Relaxed structures: P63/mmc Ti(0001) on R3m GeTe(11-20)

11 cells of Ti(0001) on 3 of GeTe(11-20), with [14-50] along [1-102]; the film is strained by −1.4% and −3.5% in the plane and +1.5% along its normal. The learned potential PET-MAD placed the film on the substrate, for up to three pairs of terminations. DFT then relaxed up to 6 Å on each side of the interface, with the rest of the substrate held and the rest of the film rigid, and the same atoms of each slab alone.

The strained slab of P63/mmc Ti(0001) alone (Ti55), relaxed in r2SCAN+rVV10:
55
Lattice="4.6005 6.0019 0 -8.358 6.0019 0 0 0 22.4" pbc="T T F"
Ti 0.196 0.393 6.591
Ti -1.665 2.576 6.591
Ti 1.109 3.122 6.591
Ti -3.527 4.758 6.591
Ti -0.752 5.304 6.591
Ti 2.022 5.85 6.591
Ti -5.388 6.941 6.591
Ti -2.614 7.487 6.591
Ti 0.161 8.032 6.591
Ti -4.475 9.669 6.591
Ti -1.7 10.215 6.591
Ti -0.085 1.985 8.788
Ti -4.72 3.622 8.788
Ti -1.946 4.167 8.788
Ti 0.829 4.713 8.788
Ti 3.603 5.258 8.788
Ti -6.581 5.804 8.788
Ti -3.807 6.35 8.788
Ti -1.033 6.895 8.788
Ti 1.742 7.441 8.788
Ti -5.668 8.532 8.788
Ti -2.894 9.078 8.788
Ti 0.214 0.405 11.196
Ti -1.648 2.588 11.196
Ti 1.127 3.133 11.196
Ti -3.509 4.77 11.196
Ti -0.734 5.316 11.196
Ti 2.04 5.861 11.196
Ti -5.37 6.953 11.196
Ti -2.596 7.498 11.196
Ti 0.179 8.044 11.196
Ti -4.457 9.681 11.196
Ti -1.683 10.226 11.196
Ti -0.09 1.996 13.586
Ti -4.725 3.633 13.586
Ti -1.951 4.178 13.586
Ti 0.823 4.724 13.586
Ti 3.598 5.27 13.586
Ti -6.587 5.815 13.586
Ti -3.812 6.361 13.586
Ti -1.038 6.906 13.586
Ti 1.736 7.452 13.586
Ti -5.674 8.543 13.586
Ti -2.899 9.089 13.586
Ti 0.212 0.395 15.791
Ti -1.649 2.578 15.791
Ti 1.125 3.123 15.791
Ti -3.51 4.76 15.791
Ti -0.736 5.306 15.791
Ti 2.038 5.851 15.791
Ti -5.372 6.943 15.791
Ti -2.597 7.488 15.791
Ti 0.177 8.034 15.791
Ti -4.458 9.671 15.791
Ti -1.684 10.216 15.791
